Relaxed structures from a DFT study of interstitial H in amorphous Ga-Zn oxide (Ga:Zn = 2:1)

They can include metastable forms and reference structures, such as a clean host or a free molecule. Learned potentials proposed many of the starting structures, and made any amorphous part.

A periodic cell (Ga48HO96Zn24, charge +1), relaxed in HSE06:
169
Lattice="12.7984 0 0 0 12.7984 0 0 0 12.7984" pbc="T T T"
O 7.681 9.297 0.003
O 0.528 0.455 0.074
Ga 6.665 0.542 0.103
Ga 8.257 3.347 0.054
Ga 12.604 4.784 0.098
O 10.44 1.471 0.428
O 6.61 4.232 0.486
Zn 12.643 7.933 0.818
Zn 9.338 8.629 0.758
O 5.298 11.067 0.776
O 9.04 6.67 0.895
Ga 9.774 12.598 0.878
Ga 3.52 1.438 0.983
O 9.719 4.112 0.973
O 5.393 1.482 1.133
Zn 3.041 4.638 1.12
Ga 4.605 7.497 1.064
O 12.375 3.18 1.166
Zn 7.216 5.963 1.241
Ga 6.519 9.861 1.324
O 7.906 12.612 1.286
O 12.105 6.051 1.489
O 2.535 2.846 1.63
O 10.996 8.995 1.571
Ga 10.667 2.75 1.751
O 2.936 0.023 1.937
Ga 6.065 3.054 1.878
Zn 1.057 12.552 1.899
O 3.904 6.137 2.029
O 7.793 2.574 2.143
Zn 10.294 5.675 2.114
O 5.723 8.46 2.221
O 1.11 7.85 2.307
O 0.68 10.681 2.336
Zn 4.112 11.455 2.315
O 10.803 12.144 2.326
Ga 0.963 2.831 2.544
Ga 11.649 10.545 2.452
O 7.726 10.417 2.648
O 0.332 1.203 2.883
O 4.837 3.773 2.999
Ga 7.256 12.232 2.995
O 6.722 5.886 3.074
Ga 0.452 6.305 3.133
Ga 1.745 9.363 3.116
O 3.555 9.76 3.072
H 8.02 9.633 3.202
O 0.594 4.431 3.346
O 10.325 2.265 3.45
O 5.519 12.133 3.532
Ga 4.926 5.686 3.567
Zn 10.557 8.264 3.665
Ga 8.507 2.271 3.808
O 8.643 8.283 3.788
Zn 11.574 0.794 3.874
O 9.521 5.4 3.88
Ga 4.955 8.943 3.983
O 8.205 0.421 4.139
Ga 8.05 6.51 4.126
O 11.354 9.918 4.131
O 11.742 6.854 4.151
Ga 4.056 3.192 4.628
O 4.621 7.277 4.629
O 2.246 2.928 4.697
O 1.553 6.24 4.716
O 1.71 9.217 4.949
O 2.758 12.409 4.967
Ga 4.551 12.774 4.97
O 5.11 1.767 5.101
O 7.773 3.245 5.115
Ga 10.907 5.531 5.124
Ga 1.152 4.446 5.23
O 6.056 9.737 5.207
O 4.45 4.885 5.253
O 12.644 0.999 5.497
Zn 1.756 1.179 5.585
Zn 7.974 8.947 5.62
O 12.083 4.307 5.769
O 7.537 6.966 5.808
Zn 8.549 12.371 5.814
Ga 1.487 7.676 5.852
Ga 11.247 10.384 5.872
Zn 1.968 10.91 5.878
O 10.442 12.045 5.937
Ga 6.694 2.31 6.187
Ga 4.27 6.434 6.28
O 10.266 9.041 6.625
O 0.073 10.639 6.623
O 10.189 6.24 6.704
O 7.935 10.641 6.695
O 5.059 12.3 6.663
Ga 11.558 0.434 6.788
O 7.699 0.91 6.935
Ga 5.956 10.724 6.888
O 1.803 4.559 7.02
O 2.829 7.227 7.067
O 0.186 7.389 7.138
O 2.7 1.651 7.338
O 10.482 1.829 7.314
Ga 8.405 6.32 7.25
Zn 11.442 3.478 7.351
Ga 11.228 7.681 7.362
O 5.641 2.913 7.525
Zn 4.561 1.235 7.72
O 5.441 6.337 7.711
O 5.007 9.333 7.817
O 2.382 10.842 7.848
Ga 2.039 3.138 8.109
Zn 1.481 6.173 8.102
Ga 8.98 1.275 8.19
O 12.533 12.72 8.238
O 7.998 4.916 8.267
Ga 0.6 11.065 8.326
Zn 5.992 4.576 8.431
O 7.913 7.811 8.35
Ga 6.01 7.895 8.487
Ga 8.351 11.036 8.493
O 0.209 2.858 8.669
O 6.576 11.37 8.695
Ga 3.59 9.995 8.887
O 9.473 12.419 8.891
O 10.763 4.327 9.035
O 10.93 7.685 9.189
O 8.382 2.389 9.444
Ga 0.158 1.17 9.48
Ga 9.007 4.092 9.554
Ga 9.254 8.239 9.615
O 5.142 1.092 9.678
O 2.74 3.465 9.79
O 0.756 5.623 9.817
Ga 12.335 4.204 9.947
O 8.839 9.981 9.911
O 0.075 10.487 9.925
O 2.644 8.775 9.984
Ga 5.625 12.141 10.036
O 1.756 0.621 10.101
Zn 6.611 2.325 10.285
O 6.099 4.193 10.317
O 5.646 8.127 10.261
O 4.252 10.988 10.305
Zn 3.435 1.8 10.48
Zn 12.31 7.097 10.505
Zn 10.536 12.257 10.529
O 11.602 1.013 10.683
O 3.848 6.002 10.805
Ga 3.912 7.782 10.903
Ga 1.209 9.615 11.032
Ga 2.529 4.74 11.131
O 8.841 7.368 11.162
O 8.787 4.469 11.357
O 12.64 3.356 11.515
O 6.728 12.135 11.498
Zn 6.995 7.816 11.585
Zn 8.164 10.835 11.581
O 11.426 5.745 11.684
Ga 5.337 4.925 11.775
O 0.27 8.275 11.807
Ga 1.834 12.636 11.756
O 7.511 1.911 12.032
Ga 9.652 5.927 12.035
O 3.431 0.751 12.094
O 2.06 10.853 12.101
Zn 3.994 10.537 12.227
O 9.851 11.56 12.177
Ga 12.128 1.735 12.339
O 3.91 3.902 12.303
O 1.573 5.229 12.648
O 3.868 8.545 12.583
O 5.892 6.618 12.703

A periodic cell (Ga48HO96Zn24, charge +1), relaxed in r2SCAN:
169
Lattice="12.7984 0 0 0 12.7984 0 0 0 12.7984" pbc="T T T"
O 0.481 0.434 0.103
Ga 6.547 0.426 0.055
Ga 8.26 3.254 0.13
Ga 12.615 4.745 0.137
O 7.692 9.336 0.055
O 10.387 1.494 0.426
O 6.612 4.237 0.469
O 5.36 11.163 0.743
Zn 12.623 7.925 0.827
Zn 9.306 8.619 0.801
Ga 9.718 12.581 0.783
O 9.057 6.651 0.928
Ga 3.46 1.444 0.997
O 9.736 4.083 1.028
Ga 4.609 7.553 1.058
O 5.335 1.446 1.152
O 12.398 3.14 1.219
Zn 3.043 4.644 1.199
Zn 7.231 5.958 1.227
O 7.87 12.635 1.227
Ga 6.592 9.97 1.441
O 12.13 6.041 1.512
O 2.486 2.845 1.688
O 10.947 8.932 1.664
Ga 10.695 2.711 1.805
Ga 5.995 3.049 1.818
O 2.802 12.783 1.857
O 3.886 6.199 2.046
Zn 0.911 12.561 1.96
O 7.749 2.641 2.139
Zn 10.332 5.632 2.127
O 5.699 8.531 2.229
Zn 4.086 11.51 2.248
O 10.697 12.122 2.238
O 1.103 7.856 2.297
Ga 11.489 10.549 2.535
O 0.526 10.704 2.459
Ga 0.943 2.809 2.667
O 7.647 10.533 2.854
O 0.233 1.188 3.027
O 4.797 3.797 2.968
O 6.719 5.858 3.048
O 3.468 9.804 2.957
Ga 7.205 12.338 2.951
Ga 0.462 6.31 3.149
Ga 1.674 9.395 3.097
O 0.499 4.426 3.435
O 10.296 2.317 3.523
O 5.433 12.273 3.462
Ga 4.922 5.719 3.562
Zn 10.48 8.204 3.642
Ga 8.47 2.39 3.801
O 9.632 5.331 3.904
Ga 4.803 8.97 3.927
O 8.062 0.592 4.132
Ga 8.075 6.335 4.144
O 8.621 8.055 4.051
Zn 11.55 0.956 4.181
O 11.808 6.962 4.184
O 11.025 9.938 4.219
Ga 4.037 3.217 4.608
Zn 7.717 9.632 4.628
O 2.227 2.955 4.691
O 1.573 6.26 4.737
O 4.662 7.304 4.654
O 1.746 9.241 4.937
Ga 4.554 0 4.979
O 2.745 12.496 4.969
O 5.095 1.809 5.129
O 5.831 9.884 5.127
O 7.706 3.328 5.16
O 4.429 4.906 5.242
Ga 10.956 5.686 5.192
Ga 1.139 4.472 5.29
H 7.574 4.711 5.621
Zn 1.781 1.232 5.681
O 10.59 12.362 5.66
Zn 8.617 12.507 5.718
O 12.683 1.457 5.758
O 7.514 5.743 5.798
Zn 2.016 10.955 5.822
O 12.092 4.487 5.923
Ga 1.458 7.717 5.856
Ga 11.216 10.592 5.883
Ga 6.646 2.297 6.215
Ga 4.229 6.437 6.293
O 7.991 10.726 6.348
O 0.107 10.863 6.481
O 10.142 6.645 6.607
O 5.064 12.332 6.686
Ga 11.601 0.567 6.887
O 7.693 0.933 6.911
Ga 6.025 10.762 6.85
O 1.835 4.601 7.065
O 2.797 7.259 7.083
O 0.149 7.552 7.163
O 10.386 9.617 7.226
Ga 8.464 6.265 7.301
O 2.723 1.681 7.403
O 10.426 1.88 7.395
Zn 11.486 3.459 7.379
Ga 11.218 7.965 7.489
O 5.645 2.954 7.566
Zn 4.575 1.253 7.737
O 5.438 6.351 7.702
O 5.028 9.343 7.753
O 2.383 10.815 7.791
Zn 1.435 6.238 8.125
Ga 8.941 1.192 8.221
Ga 2.055 3.177 8.166
O 7.914 7.813 8.221
Ga 8.673 10.751 8.176
Ga 0.603 11.056 8.263
O 12.517 12.71 8.303
O 8.047 4.931 8.417
Zn 6.016 4.615 8.473
Ga 6.017 7.924 8.453
O 6.834 11.242 8.548
O 0.229 2.866 8.715
O 9.59 12.299 8.685
Ga 3.602 9.971 8.828
O 10.762 4.322 9.056
O 10.886 7.578 9.257
Ga 0.18 1.179 9.532
O 8.382 2.287 9.515
O 5.205 1.002 9.633
Ga 9.039 3.988 9.625
Ga 9.198 8.134 9.643
O 0.731 5.648 9.819
O 8.876 9.9 9.836
O 0.079 10.363 9.822
Ga 5.797 12.035 9.845
O 2.771 3.415 9.859
O 2.667 8.748 9.943
Ga 12.325 4.224 9.984
O 1.762 0.563 10.128
O 5.676 8.116 10.241
O 4.359 10.96 10.202
Zn 6.587 2.294 10.325
O 6.071 4.157 10.334
Zn 3.47 1.684 10.42
Zn 10.544 12.215 10.399
Zn 12.305 7.092 10.555
O 11.571 1 10.678
O 3.866 5.98 10.842
Ga 3.935 7.769 10.885
Ga 1.236 9.594 10.99
Ga 2.584 4.682 11.209
O 8.754 7.273 11.175
O 8.814 4.362 11.424
O 6.772 12.079 11.395
O 12.633 3.337 11.543
Zn 8.192 10.78 11.465
Zn 6.96 7.871 11.644
O 11.424 5.724 11.72
Ga 5.364 4.914 11.813
O 0.272 8.293 11.828
Ga 1.832 12.626 11.821
O 2.116 10.832 12.044
O 3.441 0.746 12.1
O 7.41 1.872 12.081
Ga 9.634 5.866 12.067
Zn 4.087 10.584 12.147
O 9.848 11.567 12.063
Ga 12.08 1.712 12.344
O 3.94 3.898 12.404
O 3.912 8.595 12.542
O 1.582 5.209 12.684
O 5.891 6.637 12.731

A periodic cell (Ga48HO96Zn24, charge +1), relaxed in HSE06:
169
Lattice="12.7984 0 0 0 12.7984 0 0 0 12.7984" pbc="T T T"
O 0.48 0.443 0.11
Ga 6.57 0.461 0.055
Ga 8.26 3.277 0.116
Ga 12.606 4.747 0.128
O 7.685 9.336 0.062
O 10.393 1.476 0.424
O 6.616 4.239 0.471
Zn 12.628 7.921 0.831
Zn 9.309 8.61 0.786
O 5.335 11.123 0.758
Ga 9.714 12.568 0.769
O 9.054 6.644 0.908
Ga 3.46 1.434 1.003
O 9.728 4.064 1.027
O 5.337 1.456 1.133
Ga 4.61 7.543 1.056
O 12.384 3.142 1.215
Zn 3.041 4.642 1.199
Zn 7.229 5.958 1.23
O 7.866 12.629 1.225
Ga 6.58 9.959 1.445
O 12.136 6.032 1.508
O 2.498 2.84 1.696
O 10.944 8.922 1.66
Ga 10.683 2.693 1.794
Ga 5.998 3.05 1.814
O 2.803 12.78 1.861
O 3.895 6.193 2.046
Zn 0.91 12.565 1.972
O 7.741 2.633 2.139
Zn 10.331 5.622 2.104
O 5.685 8.524 2.23
O 10.694 12.086 2.197
O 1.106 7.852 2.304
Zn 4.083 11.504 2.261
O 0.533 10.695 2.444
Ga 11.499 10.536 2.517
Ga 0.935 2.817 2.631
O 7.622 10.527 2.861
Ga 7.201 12.329 2.946
O 0.243 1.205 3.036
O 4.813 3.799 2.973
O 3.461 9.803 2.985
O 6.724 5.878 3.053
Ga 0.46 6.309 3.149
Ga 1.668 9.391 3.104
O 0.539 4.429 3.418
O 10.289 2.313 3.513
O 5.432 12.29 3.46
Ga 4.93 5.723 3.56
Zn 10.485 8.219 3.666
Ga 8.465 2.369 3.792
O 9.637 5.342 3.888
Ga 4.802 8.965 3.928
O 8.068 0.573 4.124
Ga 8.085 6.335 4.146
O 8.628 8.053 4.087
Zn 11.585 1.041 4.229
O 11.8 6.946 4.174
O 11.066 9.944 4.209
Ga 4.047 3.228 4.607
Zn 7.702 9.625 4.642
O 2.246 2.966 4.72
O 1.563 6.258 4.738
O 4.664 7.304 4.652
O 1.72 9.243 4.942
Ga 4.557 0.015 4.974
O 2.755 12.504 4.983
O 5.098 1.82 5.131
O 5.82 9.879 5.134
O 7.721 3.315 5.151
O 4.434 4.915 5.234
Ga 10.959 5.67 5.18
Ga 1.147 4.471 5.284
H 7.603 4.7 5.615
Zn 1.803 1.247 5.697
O 10.593 12.345 5.683
Zn 8.63 12.504 5.718
O 12.699 1.442 5.804
O 7.54 5.722 5.794
Zn 2.021 10.956 5.827
O 12.09 4.458 5.889
Ga 1.467 7.712 5.854
Ga 11.24 10.582 5.878
Ga 6.657 2.298 6.205
Ga 4.238 6.44 6.287
O 7.969 10.732 6.381
O 0.116 10.914 6.486
O 10.157 6.609 6.61
O 5.07 12.347 6.672
Ga 11.607 0.53 6.905
O 7.711 0.944 6.899
Ga 6.004 10.772 6.851
O 1.819 4.595 7.07
O 2.805 7.251 7.072
O 0.158 7.537 7.151
O 10.421 9.577 7.179
Ga 8.476 6.26 7.297
O 2.73 1.692 7.431
O 10.444 1.862 7.395
Zn 11.503 3.443 7.372
Ga 11.228 7.945 7.473
O 5.67 2.953 7.562
Zn 4.587 1.265 7.735
O 5.446 6.357 7.69
O 5.038 9.352 7.769
O 2.389 10.809 7.8
Zn 1.426 6.234 8.114
Ga 8.947 1.212 8.21
Ga 2.052 3.184 8.176
O 7.914 7.802 8.211
Ga 8.593 10.812 8.208
Ga 0.611 11.053 8.267
O 12.497 12.69 8.341
O 8.057 4.943 8.425
Ga 6.021 7.922 8.449
Zn 6.031 4.619 8.468
O 6.783 11.291 8.559
O 0.233 2.858 8.725
O 9.56 12.315 8.699
Ga 3.604 9.971 8.839
O 10.77 4.308 9.051
O 10.879 7.59 9.244
Ga 0.178 1.176 9.539
O 8.386 2.301 9.502
O 5.189 1.019 9.646
Ga 9.05 3.995 9.621
Ga 9.198 8.155 9.615
O 0.709 5.651 9.808
O 8.823 9.907 9.819
O 0.093 10.328 9.806
O 2.753 3.418 9.872
Ga 5.762 12.057 9.875
Ga 12.329 4.22 9.98
O 2.678 8.747 9.951
O 1.748 0.554 10.14
O 5.675 8.105 10.233
O 4.349 10.958 10.215
Zn 6.592 2.308 10.313
O 6.069 4.167 10.335
Zn 3.445 1.677 10.42
Zn 10.538 12.231 10.398
Zn 12.297 7.095 10.549
O 11.577 1 10.687
O 3.865 5.978 10.844
Ga 3.94 7.762 10.882
Ga 1.238 9.584 10.992
Ga 2.599 4.677 11.22
O 8.765 7.307 11.161
O 8.816 4.385 11.414
O 6.746 12.094 11.414
O 12.603 3.342 11.545
Zn 8.166 10.785 11.473
Zn 6.962 7.871 11.638
O 11.415 5.737 11.725
Ga 5.368 4.921 11.811
O 0.271 8.29 11.828
Ga 1.823 12.623 11.832
Ga 9.63 5.893 12.04
O 2.102 10.831 12.041
O 9.825 11.569 12.044
O 3.415 0.757 12.108
O 7.428 1.89 12.072
Zn 4.068 10.562 12.158
Ga 12.078 1.712 12.345
O 3.952 3.912 12.41
O 3.908 8.572 12.54
O 1.578 5.186 12.678
O 5.895 6.635 12.728

A periodic cell (Ga48HO96Zn24, charge +1), relaxed in r2SCAN:
169
Lattice="12.7984 0 0 0 12.7984 0 0 0 12.7984" pbc="T T T"
Ga 6.584 0.426 0.043
O 0.494 0.407 0.084
Ga 8.296 3.213 0.125
Ga 12.609 4.71 0.142
O 7.69 9.295 0.08
O 10.398 1.475 0.417
O 6.619 4.197 0.487
Zn 12.618 7.893 0.823
Zn 9.304 8.582 0.831
O 5.344 11.071 0.767
Ga 9.733 12.561 0.798
Ga 3.475 1.424 0.973
O 9.767 4.067 1.025
O 9.072 6.607 0.951
O 5.353 1.42 1.148
Ga 4.573 7.512 1.052
O 12.439 3.11 1.219
Zn 3.011 4.616 1.159
Zn 7.295 5.867 1.16
O 7.878 12.594 1.221
O 12.116 6.005 1.517
Ga 6.589 9.915 1.462
O 10.965 8.918 1.644
O 2.548 2.824 1.732
Ga 10.736 2.69 1.795
Ga 6.023 3 1.84
O 2.813 12.756 1.817
Zn 0.924 12.528 1.935
O 3.845 6.159 2.043
O 7.789 2.59 2.092
Zn 10.321 5.605 2.185
O 1.094 7.826 2.3
O 5.709 8.434 2.276
Zn 4.093 11.5 2.257
O 10.723 12.108 2.253
Ga 11.499 10.52 2.539
O 0.536 10.679 2.463
Ga 0.978 2.774 2.679
H 6.458 7.168 2.852
O 3.475 9.764 2.91
O 7.628 10.489 2.866
Ga 7.212 12.292 2.949
O 0.267 1.152 3.012
O 4.906 3.812 3.041
O 6.645 6.181 3.032
Ga 0.448 6.277 3.148
Ga 1.676 9.364 3.089
O 0.518 4.394 3.431
O 10.332 2.279 3.502
O 5.439 12.265 3.465
Ga 4.777 5.692 3.61
Zn 10.471 8.172 3.614
Ga 8.503 2.333 3.776
O 8.596 8.021 3.844
O 9.578 5.295 3.955
Ga 4.735 8.972 3.985
O 8.127 0.526 4.094
Zn 11.564 0.891 4.141
O 11.768 6.902 4.159
O 11.041 9.892 4.22
Ga 8.084 6.31 4.339
Zn 7.724 9.543 4.634
O 2.246 2.933 4.687
Ga 4.061 3.186 4.655
O 1.55 6.243 4.735
O 4.55 7.291 4.656
O 1.812 9.211 4.929
O 7.708 3.358 5.014
O 2.773 12.464 4.964
Ga 4.583 12.78 4.999
O 5.831 9.85 5.13
O 5.115 1.789 5.167
Ga 10.937 5.657 5.222
Ga 1.141 4.45 5.287
O 4.372 4.899 5.286
Zn 1.802 1.202 5.677
O 12.703 1.399 5.719
O 10.592 12.324 5.659
Zn 8.605 12.482 5.724
Zn 2.022 10.935 5.822
O 12.089 4.456 5.915
O 7.235 6.37 5.882
Ga 1.468 7.699 5.859
Ga 11.211 10.557 5.885
Ga 6.731 2.404 6.175
O 7.994 10.685 6.341
Ga 4.271 6.446 6.352
O 0.114 10.773 6.475
O 10.116 6.633 6.611
O 5.088 12.295 6.698
Ga 11.607 0.548 6.862
O 7.716 0.97 6.875
Ga 6.046 10.727 6.86
O 1.815 4.572 7.064
O 2.789 7.242 7.093
O 0.138 7.519 7.151
O 10.376 9.594 7.238
Ga 8.37 6.344 7.264
O 2.773 1.672 7.382
O 10.451 1.862 7.392
Zn 11.485 3.451 7.384
O 5.701 2.972 7.548
Ga 11.206 7.93 7.497
Zn 4.65 1.269 7.692
O 5.035 9.323 7.764
O 2.384 10.79 7.789
O 5.344 6.352 7.851
Zn 1.435 6.211 8.12
Ga 8.952 1.187 8.205
Ga 2.065 3.145 8.152
Ga 8.702 10.711 8.18
O 7.919 7.852 8.336
Ga 0.6 11.012 8.252
O 12.542 12.677 8.262
O 8.057 4.967 8.384
Zn 6.045 4.62 8.475
Ga 6.031 7.928 8.503
O 6.861 11.202 8.561
O 0.239 2.829 8.71
O 9.591 12.288 8.669
Ga 3.607 9.962 8.828
O 10.778 4.317 9.055
O 10.909 7.565 9.276
Ga 0.183 1.132 9.51
O 8.396 2.307 9.483
O 5.237 0.988 9.611
Ga 9.036 4.019 9.597
Ga 9.234 8.141 9.697
O 2.789 3.394 9.839
O 0.768 5.6 9.832
O 0.076 10.351 9.827
Ga 5.813 12.016 9.84
O 2.67 8.738 9.944
O 8.957 9.923 9.875
Ga 12.338 4.185 9.979
O 1.773 0.542 10.11
O 4.363 10.955 10.2
Zn 6.608 2.289 10.296
O 6.098 4.154 10.344
O 5.671 8.134 10.291
Zn 3.488 1.656 10.382
Zn 10.535 12.155 10.39
Zn 12.332 7.06 10.555
O 11.577 0.941 10.658
O 3.864 5.966 10.869
Ga 3.928 7.755 10.888
Ga 1.236 9.579 10.991
Ga 2.564 4.669 11.173
O 8.788 7.275 11.231
O 8.826 4.351 11.42
O 6.758 12.043 11.413
O 12.62 3.3 11.54
Zn 8.195 10.758 11.495
O 11.447 5.7 11.719
Zn 6.969 7.836 11.66
Ga 5.347 4.889 11.807
O 0.294 8.262 11.829
Ga 1.851 12.608 11.803
O 2.126 10.815 12.038
O 3.458 0.736 12.076
O 7.436 1.855 12.051
Ga 9.666 5.837 12.081
Zn 4.094 10.557 12.142
O 9.855 11.549 12.081
Ga 12.081 1.665 12.315
O 3.929 3.865 12.387
O 3.882 8.563 12.558
O 1.572 5.179 12.667
O 5.891 6.603 12.763

A periodic cell (Ga48HO96Zn24, charge +1), relaxed in HSE06:
169
Lattice="12.7984 0 0 0 12.7984 0 0 0 12.7984" pbc="T T T"
Ga 6.605 0.456 0.042
O 0.496 0.417 0.091
Ga 8.291 3.234 0.114
Ga 12.601 4.711 0.132
O 7.687 9.298 0.084
O 10.403 1.457 0.414
O 6.625 4.202 0.491
Zn 12.623 7.891 0.826
Zn 9.311 8.572 0.809
O 5.323 11.033 0.78
Ga 9.729 12.547 0.782
O 9.073 6.6 0.934
Ga 3.477 1.412 0.981
O 9.758 4.05 1.024
O 5.355 1.43 1.132
Ga 4.58 7.503 1.051
O 12.422 3.111 1.216
Zn 3.011 4.612 1.163
Zn 7.295 5.872 1.167
O 7.874 12.59 1.217
O 12.123 5.995 1.512
Ga 6.583 9.905 1.465
O 10.964 8.909 1.639
O 2.558 2.816 1.735
Ga 10.721 2.673 1.781
Ga 6.024 3.002 1.837
O 2.815 12.749 1.82
Zn 0.924 12.531 1.947
O 3.856 6.154 2.044
O 7.781 2.582 2.089
Zn 10.323 5.595 2.168
O 10.72 12.07 2.208
O 1.095 7.821 2.307
O 5.705 8.426 2.277
Zn 4.092 11.492 2.268
O 0.545 10.669 2.444
Ga 11.512 10.509 2.522
Ga 0.97 2.781 2.639
H 6.455 7.17 2.856
O 3.471 9.76 2.936
O 7.605 10.488 2.872
Ga 7.206 12.288 2.943
O 0.279 1.167 3.022
O 4.918 3.814 3.044
O 6.651 6.193 3.035
Ga 0.445 6.275 3.147
Ga 1.673 9.36 3.095
O 0.567 4.397 3.411
O 10.324 2.276 3.49
O 5.438 12.28 3.463
Ga 4.786 5.695 3.609
Zn 10.48 8.19 3.631
Ga 8.496 2.316 3.765
O 9.576 5.303 3.943
O 8.607 8.031 3.875
Ga 4.739 8.966 3.987
O 8.128 0.512 4.085
O 11.755 6.881 4.142
Zn 11.603 0.981 4.191
O 11.093 9.895 4.212
Ga 8.094 6.319 4.338
Zn 7.712 9.546 4.646
O 2.263 2.942 4.717
Ga 4.068 3.196 4.656
O 1.534 6.242 4.739
O 4.554 7.29 4.654
O 1.784 9.214 4.932
O 7.719 3.338 5.007
O 2.781 12.471 4.982
Ga 4.585 12.793 4.996
O 5.822 9.845 5.139
O 5.114 1.799 5.169
Ga 10.935 5.641 5.21
Ga 1.147 4.449 5.282
O 4.377 4.907 5.28
Zn 1.824 1.216 5.694
O 10.595 12.309 5.682
Zn 8.618 12.483 5.721
O 12.717 1.386 5.767
Zn 2.024 10.935 5.831
O 12.085 4.428 5.882
O 7.251 6.349 5.878
Ga 1.468 7.697 5.856
Ga 11.23 10.55 5.882
Ga 6.739 2.402 6.168
Ga 4.271 6.447 6.347
O 7.978 10.694 6.367
O 0.119 10.814 6.486
O 10.123 6.605 6.608
O 5.094 12.308 6.687
Ga 11.61 0.515 6.883
O 7.733 0.98 6.865
Ga 6.032 10.738 6.865
O 1.798 4.568 7.068
O 2.79 7.236 7.08
O 0.136 7.513 7.137
O 10.393 9.564 7.199
Ga 8.377 6.336 7.261
O 2.777 1.683 7.412
O 10.466 1.846 7.392
Zn 11.499 3.438 7.378
O 5.72 2.971 7.543
Ga 11.205 7.917 7.482
Zn 4.659 1.279 7.691
O 5.345 6.356 7.84
O 5.044 9.333 7.781
O 2.389 10.785 7.801
Zn 1.418 6.21 8.107
Ga 8.958 1.201 8.197
Ga 2.061 3.155 8.164
Ga 8.65 10.753 8.197
O 7.914 7.836 8.332
Ga 0.609 11.011 8.261
O 12.527 12.663 8.297
O 8.066 4.97 8.388
Zn 6.057 4.624 8.47
Ga 6.031 7.923 8.499
O 6.829 11.241 8.57
O 0.242 2.825 8.721
O 9.572 12.3 8.675
Ga 3.61 9.962 8.84
O 10.784 4.304 9.051
O 10.898 7.574 9.263
Ga 0.183 1.133 9.516
O 8.402 2.316 9.473
O 5.225 1 9.62
Ga 9.046 4.021 9.593
Ga 9.229 8.154 9.676
O 0.74 5.609 9.817
O 0.09 10.323 9.818
O 2.772 3.395 9.854
O 8.913 9.925 9.856
Ga 5.79 12.034 9.861
Ga 12.34 4.186 9.977
O 2.681 8.739 9.955
O 1.762 0.533 10.122
O 4.361 10.953 10.21
Zn 6.613 2.301 10.285
O 6.096 4.162 10.344
O 5.67 8.123 10.285
Zn 3.467 1.644 10.379
Zn 10.533 12.171 10.385
Zn 12.321 7.064 10.549
O 11.586 0.942 10.665
O 3.866 5.963 10.873
Ga 3.932 7.748 10.887
Ga 1.238 9.571 10.996
Ga 2.587 4.658 11.191
O 8.798 7.304 11.224
O 8.826 4.37 11.41
O 6.737 12.058 11.429
O 12.592 3.304 11.543
Zn 8.173 10.764 11.496
O 11.439 5.71 11.723
Zn 6.971 7.841 11.655
Ga 5.355 4.898 11.806
O 0.291 8.26 11.828
Ga 1.844 12.606 11.814
O 7.449 1.872 12.044
O 2.115 10.815 12.036
O 3.433 0.748 12.084
Ga 9.662 5.857 12.059
Zn 4.079 10.538 12.149
O 9.834 11.552 12.058
Ga 12.08 1.665 12.316
O 3.946 3.881 12.397
O 3.882 8.541 12.558
O 1.571 5.151 12.662
O 5.899 6.602 12.759
